Relaxed structures from a DFT study of an O vacancy holding one H in amorphous In-Zn oxide (In:Zn = 1:1)

They can include metastable forms and reference structures, such as a clean host or a free molecule. Learned potentials proposed many of the starting structures, and made any amorphous part.

A periodic cell (HIn36O89Zn36, charge +1), relaxed in r2SCAN:
162
Lattice="12.7925 0 0 0 12.7925 0 0 0 12.7925" pbc="T T T"
O 5.036 1.591 -0.001
Zn 9.082 9.708 0.122
O 2.892 3.969 0.322
O 8.457 5.903 0.44
In 12.516 0.964 0.613
O 1.783 1.292 0.596
Zn 4.789 3.395 0.693
O 11.291 6.359 0.669
In 6.597 6.832 0.7
In 0.039 7.993 0.733
O 11.882 3.091 0.846
O 7.363 8.883 0.84
O 8.606 2.653 0.864
In 5.724 12.579 0.93
O 3.746 11.958 1.047
O 1.351 10.07 1.088
O 10.551 0.668 1.222
O 1.331 6.47 1.19
O 7.709 0.014 1.339
Zn 12.466 4.961 1.427
In 3.416 9.846 1.848
O 9.487 10.147 1.942
Zn 9.669 6.137 1.993
Zn 7.369 1.874 2.213
In 10.303 2.673 2.225
Zn 2.318 3.58 2.208
In 2.507 0.238 2.335
O 5.862 3.151 2.401
O 0.469 12.565 2.391
O 12.207 8.697 2.513
In 9.513 12.152 2.502
O 5.985 6.793 2.664
O 0.755 4.488 2.914
In 7.581 9.432 2.885
O 5.418 9.92 2.941
O 10.165 4.609 3.042
Zn 2.106 6.407 3.028
O 8.943 7.591 3.027
O 3.12 8.116 3.036
In 0.282 10.513 2.978
Zn 10.441 8.835 3.069
O 5.737 0.248 3.208
O 2.896 2.023 3.253
O 3.481 4.867 3.342
O 8.845 1.32 3.416
In 5.586 5.012 3.541
O 2.904 11.375 3.674
O 11.259 11.647 3.794
O 11.583 2.104 3.947
In 4.841 1.985 3.993
Zn 12.455 0.41 4.087
O 8.33 11.239 4.072
In 4.898 8.167 4.176
Zn 4.845 11.411 4.15
Zn 0.048 3.562 4.418
Zn 7.21 12.705 4.544
O 7.065 8.581 4.844
Zn 10.084 4.915 4.927
O 0.803 9.733 4.894
Zn 9.862 1.746 4.974
Zn 8.812 7.633 5.003
O 10.264 9.104 5.025
O 5.618 3.592 5.114
O 1.636 6.34 5.129
O 4.899 6.334 5.273
In 3.126 4.847 5.435
In 10.047 11.163 5.446
O 0.928 0.093 5.618
O 4.099 0.788 5.56
O 1.627 3.334 5.665
O 3.728 9.386 5.713
In 2.256 11.151 5.737
Zn 2.332 1.515 5.764
O 9.143 3.342 5.814
O 5.947 11.392 5.771
O 11.794 4.351 5.918
Zn 11.987 9.133 5.901
O 7.291 1.034 6.123
O 9.601 6.354 6.068
In 1.913 8.168 6.071
O 10.353 0.434 6.32
Zn 0.219 5.748 6.436
In 7.125 3.153 6.548
In 7.069 9.801 6.521
O 12.481 7.565 6.942
Zn 12.26 0.125 7.036
O 11.631 10.842 6.983
O 8.641 11.017 7.045
In 5.408 0.169 7.114
In 5.442 6.239 7.285
In 10.602 3.246 7.377
O 3.806 4.722 7.405
O 1.758 9.885 7.477
In 8.622 0.288 7.648
Zn 0.956 3.166 7.573
O 7.13 4.974 7.568
O 3.17 7.435 7.65
O 6 8.438 7.699
O 3.762 11.698 7.732
O 2.414 1.811 7.799
In 10.587 6.966 7.807
In 3.911 9.46 7.919
O 5.736 2.229 7.96
O 12.185 2.051 8.069
O 9.539 8.675 8.245
O 0.949 5.039 8.256
Zn 10.209 10.495 8.368
O 8.9 2.371 8.468
O 10.426 4.944 8.548
Zn 0.254 10.47 8.454
In 3.91 2.98 8.595
O 0.581 12.412 8.686
O 6.822 12.632 8.829
In 2.624 0.08 9.054
In 2.812 5.956 9.066
In 8.38 4.765 9.261
O 5.098 6.261 9.384
O 9.709 12.262 9.376
Zn 12.382 5.293 9.652
In 6.275 7.956 9.815
O 11.723 10.193 9.819
O 4.4 9.3 9.931
In 12.64 1.036 10.018
O 4.284 1.221 10.016
In 6.335 1.666 9.985
O 11.367 6.888 10.005
Zn 9.532 1.517 10.085
Zn 9.024 8.544 10.053
O 3.465 4.194 10.24
O 8.175 6.69 10.163
O 6.86 3.707 10.447
O 7.443 9.589 10.486
O 1.706 1.724 10.562
In 7.735 11.665 10.559
Zn 5.274 4.973 10.833
Zn 11.839 8.567 10.764
O 2.43 6.787 10.986
O 2.644 11.853 11.021
O 7.949 1.024 11.133
O 11.08 1.714 11.133
Zn 10.941 11.523 11.051
O 9.615 4.348 11.203
O 0.185 4.392 11.226
Zn 4.236 10.812 11.17
Zn 1.888 3.505 11.306
Zn 3.728 8.052 11.449
In 9.944 6.4 11.71
O 10.057 8.523 11.742
Zn 11.324 3.541 11.802
O 5.656 7.563 11.806
H 0.307 8.609 11.833
O 12.586 12.299 11.815
In 3.24 0.952 11.938
O 5.97 11.491 11.869
O 9.298 11.464 12.022
Zn 1.33 11.217 12.345
In 7.83 4.017 12.375
Zn 6.099 9.539 12.372
Zn 2.311 5.728 12.542
O 5.864 4.854 12.718
O 4.05 9.475 12.696
Zn 8.974 0.683 12.771

A periodic cell (HIn36O89Zn36, charge +1), relaxed in HSE06:
162
Lattice="12.7925 0 0 0 12.7925 0 0 0 12.7925" pbc="T T T"
O 5.007 1.566 0.033
Zn 9.036 9.699 0.115
O 2.839 3.898 0.295
O 1.764 0.764 0.417
O 8.424 5.898 0.449
In 12.476 0.923 0.645
Zn 4.765 3.399 0.687
O 11.253 6.325 0.696
In 6.561 6.807 0.675
In 12.733 7.926 0.746
O 7.327 8.852 0.831
O 8.591 2.653 0.877
O 11.896 3.02 0.874
In 5.737 12.564 0.913
O 10.514 0.631 1.22
O 1.32 6.518 1.22
O 1.411 10.244 1.163
O 3.863 11.847 1.21
O 7.695 0.008 1.348
Zn 12.28 4.914 1.628
In 3.425 9.806 1.824
O 9.419 10.153 1.94
Zn 9.603 6.133 2.008
Zn 7.342 1.871 2.22
In 10.28 2.624 2.23
Zn 2.31 3.641 2.214
In 2.52 0.171 2.332
O 5.848 3.182 2.38
O 12.173 8.778 2.458
In 9.486 12.143 2.52
O 0.455 12.642 2.465
O 5.981 6.781 2.641
In 7.564 9.404 2.876
O 0.745 4.49 2.958
O 10.298 4.613 2.991
Zn 2.12 6.442 3.018
O 8.946 7.607 3.03
O 3.141 8.133 3.049
O 5.435 9.89 2.961
In 0.286 10.549 2.973
O 2.941 2.012 3.083
Zn 10.424 8.886 3.074
O 5.772 0.303 3.229
O 8.851 1.337 3.408
O 3.479 4.882 3.357
In 5.584 5.022 3.531
O 2.919 11.447 3.786
O 11.24 11.638 3.791
In 4.822 2.022 3.957
O 11.56 2.111 3.966
Zn 12.426 0.412 4.143
O 8.332 11.241 4.092
Zn 4.863 11.428 4.097
In 4.903 8.174 4.187
Zn 0.058 3.531 4.459
Zn 7.213 12.712 4.554
Zn 10.151 4.887 4.918
O 7.074 8.581 4.852
O 0.803 9.73 4.879
Zn 9.848 1.73 4.994
Zn 8.828 7.649 5.005
O 10.278 9.113 5.027
O 5.688 3.601 5.064
O 1.636 6.358 5.142
O 4.903 6.346 5.26
In 3.112 4.874 5.43
In 10.045 11.154 5.452
O 4.133 0.935 5.592
O 0.917 0.1 5.662
O 1.655 3.332 5.673
O 3.731 9.37 5.719
Zn 2.327 1.498 5.824
O 9.176 3.348 5.817
In 2.231 11.147 5.755
O 5.932 11.413 5.757
Zn 11.997 9.128 5.908
O 11.827 4.337 5.976
O 9.658 6.356 6.013
O 7.33 1.035 6.13
In 1.929 8.181 6.059
O 10.35 0.398 6.313
In 7.154 3.159 6.507
Zn 0.236 5.762 6.465
In 7.04 9.826 6.495
O 12.469 7.56 6.966
O 11.632 10.832 6.99
O 8.634 10.988 7.046
Zn 12.247 0.133 7.068
In 5.422 0.192 7.084
In 5.471 6.25 7.25
In 10.588 3.26 7.425
O 3.831 4.736 7.367
O 7.128 4.979 7.53
O 1.76 9.887 7.469
In 8.634 0.262 7.647
Zn 0.933 3.168 7.579
O 3.161 7.443 7.639
O 6 8.456 7.683
O 3.764 11.72 7.693
O 2.412 1.834 7.829
In 10.583 6.934 7.791
O 5.775 2.255 7.92
In 3.905 9.459 7.9
O 12.171 2.05 8.078
O 0.984 5.039 8.297
O 9.57 8.632 8.275
Zn 10.212 10.463 8.36
O 8.909 2.312 8.455
In 3.951 2.99 8.528
O 10.299 4.968 8.523
Zn 0.255 10.48 8.462
O 0.604 12.416 8.699
O 6.821 12.63 8.808
In 2.649 0.087 9.027
In 2.875 5.962 9.041
In 8.333 4.818 9.247
O 5.126 6.261 9.341
O 9.697 12.24 9.376
Zn 12.608 5.452 9.782
In 6.232 7.98 9.804
O 11.72 10.172 9.819
In 6.399 1.692 9.902
O 4.372 9.273 9.905
In 12.661 1.001 10.047
O 4.34 1.268 9.959
O 11.384 6.858 10.045
Zn 9.557 1.5 10.09
Zn 8.99 8.518 10.061
O 3.524 4.188 10.179
O 8.135 6.689 10.197
O 6.907 3.712 10.429
O 1.719 1.736 10.543
O 7.419 9.585 10.46
In 7.704 11.658 10.547
Zn 5.301 4.982 10.816
Zn 11.815 8.564 10.775
O 2.389 6.733 10.949
Zn 10.907 11.495 11.038
O 2.707 11.903 10.977
O 7.947 1.016 11.113
O 11.126 1.818 11.068
Zn 1.971 3.496 11.223
Zn 4.214 10.772 11.157
O 9.658 4.366 11.255
O 0.323 4.514 11.375
Zn 3.68 7.999 11.446
In 9.917 6.394 11.722
In 3.305 1.002 11.839
Zn 11.403 3.589 11.827
O 5.62 7.525 11.783
O 10.035 8.498 11.755
O 12.509 12.329 11.787
H 0.267 8.639 11.926
O 5.958 11.466 11.86
O 9.254 11.441 12.002
In 7.855 4.011 12.369
Zn 6.063 9.512 12.37
Zn 1.995 5.645 12.487
Zn 1.404 11.495 12.462
O 5.88 4.82 12.691
O 4.023 9.435 12.669
Zn 8.936 0.655 12.77

A periodic cell (HIn36O89Zn36, charge -1), relaxed in r2SCAN:
162
Lattice="12.7925 0 0 0 12.7925 0 0 0 12.7925" pbc="T T T"
O 5.034 1.611 0.026
Zn 9.064 9.695 0.137
O 2.876 4.006 0.314
O 8.392 5.892 0.434
In 12.787 8.072 0.525
In 12.549 0.898 0.604
O 1.794 1.368 0.656
Zn 4.764 3.416 0.703
O 11.173 6.212 0.683
In 6.558 6.841 0.687
O 11.909 3.054 0.848
O 7.326 8.886 0.85
O 8.61 2.647 0.857
In 5.745 12.593 0.925
O 1.4 10.15 1.028
O 3.801 11.967 1.108
O 10.564 0.642 1.214
O 1.24 6.49 1.193
O 7.721 0.02 1.346
Zn 12.477 4.983 1.414
In 3.409 9.868 1.8
Zn 9.635 6.084 1.991
O 9.481 10.12 1.953
Zn 7.382 1.885 2.226
In 10.329 2.655 2.213
Zn 2.288 3.555 2.188
In 2.503 0.225 2.341
O 5.867 3.166 2.397
O 0.47 12.556 2.41
O 12.249 8.649 2.451
In 9.518 12.133 2.497
O 5.97 6.808 2.659
O 0.737 4.464 2.914
In 7.585 9.404 2.897
In 0.289 10.47 2.905
Zn 2.058 6.446 2.995
O 8.955 7.572 3.027
O 3.122 8.129 2.989
Zn 10.493 8.781 3.037
O 5.418 9.92 2.956
O 10.048 4.549 3.081
O 5.759 0.267 3.229
O 2.899 2.021 3.264
O 3.461 4.876 3.324
O 8.856 1.31 3.416
In 5.568 5.027 3.533
O 2.913 11.411 3.728
O 11.249 11.639 3.778
O 11.591 2.082 3.946
In 4.844 1.999 3.993
Zn 12.454 0.377 4.109
O 8.325 11.23 4.071
In 4.867 8.186 4.173
Zn 4.845 11.414 4.153
Zn 0.045 3.537 4.421
Zn 7.218 12.697 4.552
O 7.074 8.564 4.855
O 0.792 9.729 4.873
Zn 9.876 1.741 4.971
Zn 10.061 4.893 4.951
Zn 8.851 7.639 5.005
O 10.287 9.093 4.998
O 5.641 3.609 5.1
O 1.609 6.351 5.117
O 4.873 6.346 5.26
In 3.092 4.86 5.41
In 10.043 11.155 5.437
O 0.92 0.097 5.648
O 4.121 0.85 5.591
O 1.618 3.331 5.678
O 3.688 9.371 5.718
Zn 2.33 1.51 5.781
O 9.149 3.319 5.845
In 2.2 11.134 5.754
O 5.942 11.371 5.782
O 11.788 4.32 5.923
Zn 11.993 9.18 5.947
O 7.295 1.025 6.127
O 9.613 6.346 6.081
In 1.857 8.168 6.108
O 10.357 0.454 6.337
Zn 0.189 5.738 6.43
In 7.128 3.148 6.541
In 7.091 9.782 6.535
O 12.474 7.558 6.929
O 11.591 10.86 6.942
O 8.637 11.026 7.045
In 5.418 0.164 7.112
Zn 12.272 12.777 7.093
In 5.433 6.233 7.267
In 10.614 3.212 7.403
O 3.789 4.729 7.378
O 1.722 9.893 7.512
Zn 0.941 3.162 7.594
O 7.123 4.973 7.554
In 8.637 0.284 7.651
O 3.139 7.437 7.656
O 5.977 8.424 7.677
O 3.763 11.714 7.745
O 2.41 1.825 7.816
In 10.58 6.981 7.831
O 5.744 2.243 7.947
In 3.887 9.468 7.911
O 12.195 2.021 8.1
O 9.448 8.67 8.159
O 0.923 5.043 8.263
Zn 10.273 10.452 8.35
O 8.888 2.377 8.492
O 10.433 4.934 8.548
In 3.922 3.002 8.583
O 0.609 12.358 8.747
O 6.818 12.645 8.829
Zn 0.573 10.373 9.014
In 2.653 0.118 9.079
In 2.79 5.962 9.064
In 8.38 4.755 9.252
O 5.079 6.257 9.36
O 9.699 12.28 9.387
Zn 12.359 5.349 9.674
In 6.274 7.943 9.791
O 11.591 10.1 9.834
O 4.421 9.318 9.91
In 12.639 1.01 10.042
O 4.292 1.318 10.026
In 6.347 1.684 9.973
O 11.338 6.948 9.991
Zn 9.023 8.548 9.997
Zn 9.542 1.509 10.099
O 8.146 6.684 10.111
O 3.444 4.215 10.223
O 6.842 3.723 10.442
O 7.419 9.6 10.445
H 1.358 9.909 10.525
In 7.75 11.67 10.548
O 1.685 1.757 10.591
Zn 5.25 4.993 10.832
O 2.435 6.793 10.984
Zn 11.872 8.567 11.001
O 2.756 11.975 11.031
O 7.944 1.037 11.141
O 11.085 1.738 11.141
Zn 4.262 10.841 11.144
Zn 10.928 11.472 11.065
O 9.596 4.342 11.196
O 0.175 4.443 11.243
Zn 1.872 3.543 11.303
Zn 3.701 8.096 11.417
In 9.922 6.395 11.718
O 9.903 8.493 11.718
Zn 11.324 3.559 11.83
O 5.638 7.554 11.776
O 12.592 12.272 11.774
O 5.998 11.513 11.861
In 3.224 1.003 11.975
Zn 1.26 10.877 11.955
O 9.284 11.463 12.039
Zn 6.122 9.544 12.323
In 7.81 4.011 12.373
Zn 2.234 5.771 12.558
O 5.833 4.854 12.71
O 4.088 9.5 12.663
Zn 8.984 0.683 12.77

A periodic cell (HIn36O89Zn36, charge -1), relaxed in HSE06:
162
Lattice="12.7925 0 0 0 12.7925 0 0 0 12.7925" pbc="T T T"
O 4.995 1.593 0.048
Zn 9.042 9.697 0.129
O 2.875 4.002 0.317
O 8.388 5.897 0.432
In 12.751 8.036 0.529
In 12.541 0.88 0.628
O 1.787 1.299 0.636
Zn 4.773 3.416 0.697
O 11.171 6.204 0.698
In 6.555 6.833 0.678
O 8.604 2.654 0.848
O 11.895 3.027 0.851
O 7.306 8.875 0.853
In 5.741 12.595 0.91
O 1.429 10.191 1.06
O 10.555 0.63 1.213
O 1.229 6.49 1.211
O 3.841 11.921 1.182
O 7.701 0.029 1.35
Zn 12.467 4.96 1.431
In 3.424 9.846 1.783
O 9.438 10.14 1.948
Zn 9.62 6.074 2.002
Zn 7.376 1.895 2.223
In 10.319 2.644 2.213
Zn 2.297 3.564 2.208
In 2.506 0.207 2.332
O 5.856 3.178 2.396
O 12.225 8.685 2.422
O 0.474 12.555 2.429
In 9.502 12.142 2.504
O 5.96 6.781 2.642
O 0.734 4.451 2.924
In 7.577 9.399 2.893
In 0.292 10.472 2.895
Zn 2.064 6.458 3.003
O 8.957 7.585 3.017
O 3.144 8.129 2.976
Zn 10.475 8.823 3.028
O 5.42 9.898 2.97
O 10.051 4.535 3.082
O 5.766 0.29 3.243
O 2.927 2.005 3.224
O 8.864 1.323 3.403
O 3.462 4.88 3.357
In 5.565 5.024 3.539
O 2.911 11.449 3.777
O 11.233 11.634 3.772
O 11.587 2.076 3.944
In 4.845 2.011 3.993
Zn 12.442 0.366 4.117
O 8.323 11.237 4.072
Zn 4.845 11.423 4.122
In 4.863 8.18 4.176
Zn 0.042 3.526 4.434
Zn 7.208 12.695 4.559
O 7.076 8.569 4.849
O 0.788 9.712 4.857
Zn 9.875 1.734 4.972
Zn 10.068 4.875 4.963
Zn 8.864 7.651 4.992
O 10.288 9.106 4.989
O 5.7 3.607 5.077
O 1.615 6.365 5.135
O 4.884 6.354 5.268
In 3.08 4.876 5.423
In 10.035 11.153 5.434
O 4.143 0.926 5.626
O 0.917 0.092 5.662
O 1.631 3.332 5.683
O 3.672 9.353 5.724
In 2.166 11.115 5.738
Zn 2.329 1.499 5.811
O 5.921 11.381 5.776
O 9.16 3.307 5.859
O 11.795 4.312 5.948
Zn 11.987 9.178 5.94
O 7.302 1.02 6.137
O 9.628 6.356 6.064
In 1.848 8.171 6.133
O 10.346 0.43 6.327
Zn 0.191 5.74 6.441
In 7.144 3.138 6.538
In 7.06 9.796 6.508
O 12.464 7.557 6.932
O 11.584 10.86 6.932
O 8.62 11.005 7.027
In 5.421 0.169 7.109
Zn 12.267 12.772 7.101
In 5.465 6.224 7.256
In 10.603 3.214 7.425
O 3.808 4.738 7.366
O 7.131 4.962 7.548
O 1.723 9.918 7.503
In 8.635 0.259 7.64
Zn 0.931 3.166 7.592
O 3.101 7.46 7.686
O 5.977 8.432 7.665
O 2.41 1.839 7.838
In 10.574 6.97 7.824
O 3.79 11.725 7.775
O 5.755 2.254 7.942
In 3.881 9.475 7.902
O 12.186 2.029 8.105
O 9.482 8.657 8.184
O 0.939 5.05 8.276
Zn 10.283 10.441 8.347
O 8.896 2.335 8.474
O 10.384 4.941 8.534
In 3.935 3.006 8.563
O 0.624 12.379 8.762
O 6.817 12.646 8.82
Zn 0.584 10.397 9.027
In 2.672 0.128 9.079
In 2.816 5.962 9.059
In 8.37 4.785 9.254
O 5.093 6.265 9.334
O 9.675 12.251 9.376
Zn 12.412 5.388 9.704
In 6.263 7.957 9.78
O 11.603 10.109 9.842
In 6.367 1.69 9.939
O 4.421 9.323 9.892
In 12.66 1.024 10.05
O 4.311 1.339 10.02
O 11.33 6.934 9.995
Zn 9.011 8.527 10.009
Zn 9.536 1.468 10.082
O 8.116 6.69 10.108
O 3.467 4.216 10.196
O 6.872 3.719 10.432
O 7.412 9.599 10.437
H 1.369 9.911 10.549
In 7.736 11.664 10.54
O 1.696 1.772 10.588
Zn 5.273 4.996 10.811
O 2.455 6.763 10.983
Zn 11.871 8.564 10.989
O 2.768 11.996 11.031
O 7.932 1.023 11.127
O 11.086 1.742 11.099
Zn 4.26 10.842 11.137
Zn 10.921 11.476 11.065
O 9.605 4.369 11.207
Zn 1.89 3.56 11.284
O 0.184 4.444 11.261
Zn 3.704 8.095 11.387
In 9.934 6.397 11.737
O 9.901 8.48 11.729
Zn 11.327 3.543 11.825
O 5.639 7.542 11.766
O 12.581 12.288 11.782
O 5.997 11.503 11.863
In 3.218 1.026 11.953
Zn 1.26 10.904 11.984
O 9.266 11.46 12.024
Zn 6.113 9.53 12.317
In 7.827 4.022 12.366
Zn 2.224 5.777 12.578
O 4.081 9.491 12.646
O 5.852 4.843 12.69
Zn 8.961 0.674 12.772

A periodic cell (HIn36O89Zn36, charge +1), relaxed in r2SCAN:
162
Lattice="12.7925 0 0 0 12.7925 0 0 0 12.7925" pbc="T T T"
Zn 9.075 9.688 0.139
O 2.829 3.942 0.283
O 8.409 5.898 0.434
In 12.505 0.963 0.596
O 1.775 1.242 0.564
In 0.022 8.126 0.55
Zn 4.742 3.395 0.671
O 11.208 6.295 0.686
In 6.556 6.815 0.703
O 7.342 8.855 0.842
O 8.597 2.657 0.886
O 11.896 3.083 0.879
In 5.741 12.585 0.928
O 3.771 11.981 1.031
O 1.407 10.145 1.103
O 10.543 0.649 1.214
O 1.29 6.605 1.195
O 7.717 0.006 1.346
Zn 12.26 5.013 1.666
In 3.43 9.857 1.862
Zn 9.616 6.141 1.982
O 9.462 10.13 1.956
Zn 7.354 1.87 2.225
In 10.297 2.647 2.229
Zn 2.3 3.586 2.186
In 2.491 0.226 2.32
O 5.837 3.148 2.382
O 12.208 8.707 2.429
O 0.452 12.576 2.394
In 9.509 12.139 2.511
O 5.987 6.795 2.675
O 0.759 4.505 2.928
In 7.583 9.414 2.895
In 0.251 10.508 2.944
O 10.28 4.63 3.019
Zn 2.104 6.452 2.973
O 8.935 7.581 3.048
Zn 10.464 8.793 3.04
O 5.435 9.928 2.956
O 3.134 8.139 3.067
O 5.765 0.265 3.219
O 2.89 2.021 3.228
O 3.472 4.879 3.309
O 8.849 1.328 3.419
In 5.578 5.004 3.523
O 2.94 11.398 3.678
O 11.249 11.65 3.798
In 4.83 1.987 3.984
O 11.584 2.102 3.954
Zn 12.453 0.406 4.09
O 8.332 11.24 4.088
In 4.913 8.173 4.191
Zn 4.871 11.422 4.163
Zn 0.07 3.536 4.423
Zn 7.224 12.71 4.566
Zn 10.127 4.918 4.921
O 7.077 8.571 4.868
O 0.799 9.735 4.867
Zn 9.867 1.739 4.985
Zn 8.836 7.631 5.027
O 10.274 9.101 5.002
O 5.647 3.587 5.096
O 1.624 6.342 5.121
O 4.894 6.327 5.269
In 3.112 4.856 5.394
In 10.045 11.154 5.451
O 0.934 0.091 5.616
O 4.123 0.8 5.574
O 1.646 3.321 5.66
O 3.733 9.393 5.717
In 2.246 11.146 5.713
Zn 2.347 1.5 5.769
O 9.165 3.353 5.811
O 5.965 11.388 5.79
O 11.821 4.335 5.923
Zn 11.99 9.127 5.884
In 1.914 8.179 6.033
O 7.323 1.034 6.146
O 9.651 6.35 6.079
O 10.363 0.428 6.327
Zn 0.207 5.762 6.426
In 7.142 3.149 6.539
In 7.089 9.795 6.543
O 12.49 7.573 6.945
Zn 12.265 0.1 7.033
O 11.629 10.822 6.984
In 5.431 0.163 7.13
O 8.65 11.027 7.067
In 5.479 6.22 7.262
In 10.623 3.249 7.381
O 3.823 4.696 7.36
O 1.756 9.897 7.46
Zn 0.954 3.144 7.556
O 7.153 4.966 7.57
O 3.129 7.443 7.638
In 8.655 0.299 7.678
O 5.987 8.425 7.694
O 2.42 1.802 7.8
In 10.607 6.988 7.84
O 3.8 11.691 7.769
In 3.899 9.459 7.92
O 5.765 2.226 7.972
O 12.194 2.031 8.06
O 9.477 8.668 8.205
O 0.931 5.015 8.27
Zn 10.214 10.47 8.372
O 8.934 2.393 8.494
Zn 0.243 10.424 8.468
In 3.932 2.96 8.574
O 10.48 4.944 8.573
O 0.582 12.374 8.677
O 6.847 12.642 8.849
In 2.818 5.893 8.946
In 2.621 0.065 9.054
In 8.413 4.744 9.266
O 5.051 6.253 9.36
O 9.754 12.28 9.394
Zn 12.365 5.305 9.671
In 6.273 7.93 9.795
O 11.706 10.11 9.822
O 4.359 9.245 9.943
In 12.62 0.981 10.004
O 4.283 1.231 10.02
In 6.338 1.664 10.015
O 11.404 6.933 10.023
Zn 9.019 8.545 10.031
Zn 9.572 1.556 10.131
O 8.16 6.678 10.132
O 3.454 4.225 10.197
O 6.872 3.709 10.447
O 1.701 1.656 10.545
O 7.407 9.579 10.482
In 7.741 11.661 10.562
Zn 5.287 4.981 10.826
H 1.509 7.388 10.932
O 2.311 6.831 10.962
Zn 11.92 8.583 10.973
Zn 10.926 11.451 11.041
O 2.639 11.809 11.006
O 7.977 1.036 11.14
O 11.152 1.829 11.123
O 9.647 4.356 11.22
Zn 4.232 10.773 11.173
Zn 1.977 3.393 11.264
O 0.34 4.526 11.314
Zn 3.77 8.018 11.496
In 9.936 6.414 11.721
O 9.987 8.522 11.717
O 5.635 7.493 11.775
O 12.546 12.295 11.786
Zn 11.4 3.628 11.864
O 5.964 11.498 11.853
In 3.262 0.871 11.953
O 9.285 11.443 12.024
Zn 6.135 9.54 12.345
Zn 1.274 11.187 12.302
In 7.832 4.011 12.378
Zn 1.725 5.512 12.549
O 5.846 4.829 12.711
O 4.095 9.451 12.72
Zn 8.972 0.668 12.779
O 5.051 1.593 12.766

A periodic cell (HIn36O89Zn36, charge +1), relaxed in HSE06:
162
Lattice="12.7925 0 0 0 12.7925 0 0 0 12.7925" pbc="T T T"
O 4.979 1.56 0.057
Zn 9.045 9.683 0.134
O 2.758 3.859 0.274
O 1.759 0.712 0.419
O 8.371 5.892 0.43
In 0.208 8.297 0.53
In 12.472 0.905 0.649
Zn 4.722 3.399 0.686
O 11.171 6.179 0.693
In 6.529 6.803 0.686
O 7.313 8.834 0.839
O 8.584 2.652 0.877
O 11.906 2.987 0.898
In 5.737 12.557 0.916
O 1.445 10.211 1.135
O 10.507 0.608 1.222
O 1.444 6.748 1.156
O 3.876 11.824 1.233
O 7.693 0.002 1.354
Zn 12.137 4.943 1.752
In 3.475 9.788 1.839
Zn 9.585 6.114 1.977
O 9.421 10.128 1.956
Zn 7.335 1.866 2.223
In 10.27 2.599 2.231
Zn 2.298 3.638 2.22
In 2.528 0.156 2.341
O 5.832 3.178 2.374
O 12.229 8.772 2.378
In 9.483 12.122 2.525
O 0.465 12.605 2.47
O 5.978 6.784 2.658
O 0.744 4.555 2.926
In 7.585 9.375 2.892
O 10.288 4.592 3.014
Zn 2.106 6.489 2.971
O 8.965 7.58 3.04
Zn 10.485 8.81 3.005
O 5.461 9.884 2.991
In 0.268 10.533 2.985
O 2.934 2.009 3.084
O 3.156 8.162 3.105
O 5.782 0.307 3.241
O 3.475 4.892 3.336
O 8.851 1.332 3.413
In 5.583 5.016 3.526
O 2.939 11.461 3.816
O 11.237 11.653 3.802
In 4.823 2.023 3.961
O 11.582 2.108 3.954
Zn 12.439 0.407 4.146
O 8.333 11.235 4.098
Zn 4.88 11.425 4.115
In 4.924 8.177 4.226
Zn 0.07 3.542 4.429
Zn 7.221 12.707 4.566
Zn 10.147 4.893 4.936
O 7.101 8.562 4.875
O 0.807 9.74 4.89
Zn 9.868 1.723 4.987
Zn 8.881 7.649 5.018
O 10.307 9.108 4.977
O 5.718 3.599 5.058
O 1.62 6.366 5.135
O 4.907 6.335 5.277
In 3.098 4.893 5.401
In 10.044 11.14 5.451
O 4.147 0.948 5.605
O 1.663 3.329 5.642
O 0.921 0.103 5.671
O 3.735 9.369 5.747
Zn 2.336 1.496 5.816
O 9.19 3.339 5.824
In 2.236 11.156 5.774
O 5.945 11.401 5.777
Zn 11.995 9.133 5.907
O 11.838 4.323 5.954
In 1.915 8.198 6.04
O 7.341 1.03 6.144
O 9.674 6.349 6.065
O 10.356 0.404 6.321
Zn 0.204 5.777 6.443
In 7.169 3.146 6.513
In 7.06 9.809 6.517
O 12.465 7.57 6.966
O 11.621 10.822 6.999
O 8.638 11.001 7.046
Zn 12.249 0.106 7.074
In 5.432 0.184 7.093
In 5.527 6.204 7.245
O 3.837 4.716 7.334
In 10.611 3.24 7.408
Zn 0.928 3.156 7.543
O 1.751 9.909 7.482
O 7.179 4.952 7.56
In 8.649 0.268 7.657
O 3.076 7.463 7.653
O 5.989 8.429 7.676
O 3.773 11.724 7.712
O 2.41 1.835 7.827
In 10.589 6.982 7.84
O 5.781 2.253 7.926
In 3.889 9.448 7.916
O 12.182 2.032 8.071
O 9.477 8.648 8.228
O 0.937 5.016 8.287
Zn 10.206 10.448 8.372
O 8.922 2.35 8.477
In 3.955 2.982 8.525
Zn 0.233 10.443 8.499
O 10.451 4.944 8.567
O 0.593 12.392 8.716
O 6.829 12.637 8.817
In 2.831 5.905 8.926
In 2.634 0.084 9.028
In 8.412 4.771 9.275
O 5.065 6.262 9.315
O 9.703 12.252 9.383
Zn 12.364 5.329 9.675
In 6.266 7.938 9.772
O 11.685 10.095 9.832
In 6.399 1.695 9.914
O 4.366 9.25 9.918
In 12.639 0.986 10.048
O 4.33 1.306 9.971
O 11.373 6.923 10.035
Zn 9.565 1.504 10.109
O 3.478 4.244 10.148
O 8.123 6.679 10.123
Zn 9.008 8.511 10.053
O 6.894 3.717 10.433
O 1.704 1.718 10.542
O 7.393 9.573 10.477
In 7.715 11.656 10.544
Zn 5.31 5.005 10.802
O 2.307 6.807 10.93
H 1.512 7.363 10.91
Zn 11.903 8.566 10.993
Zn 10.912 11.43 11.049
O 2.724 11.898 10.974
O 7.951 1.021 11.119
O 11.138 1.858 11.07
Zn 1.96 3.493 11.159
O 9.636 4.372 11.232
Zn 4.229 10.766 11.165
O 0.309 4.547 11.335
Zn 3.763 7.993 11.462
O 5.623 7.447 11.744
O 9.972 8.495 11.741
In 3.29 1.004 11.845
In 9.952 6.403 11.758
O 12.496 12.321 11.781
Zn 11.38 3.61 11.895
O 5.963 11.486 11.85
O 9.251 11.431 12.006
Zn 6.134 9.518 12.316
In 7.829 4.012 12.375
Zn 1.397 11.489 12.437
Zn 1.622 5.49 12.611
O 5.835 4.803 12.692
O 4.094 9.419 12.686
Zn 8.933 0.637 12.774
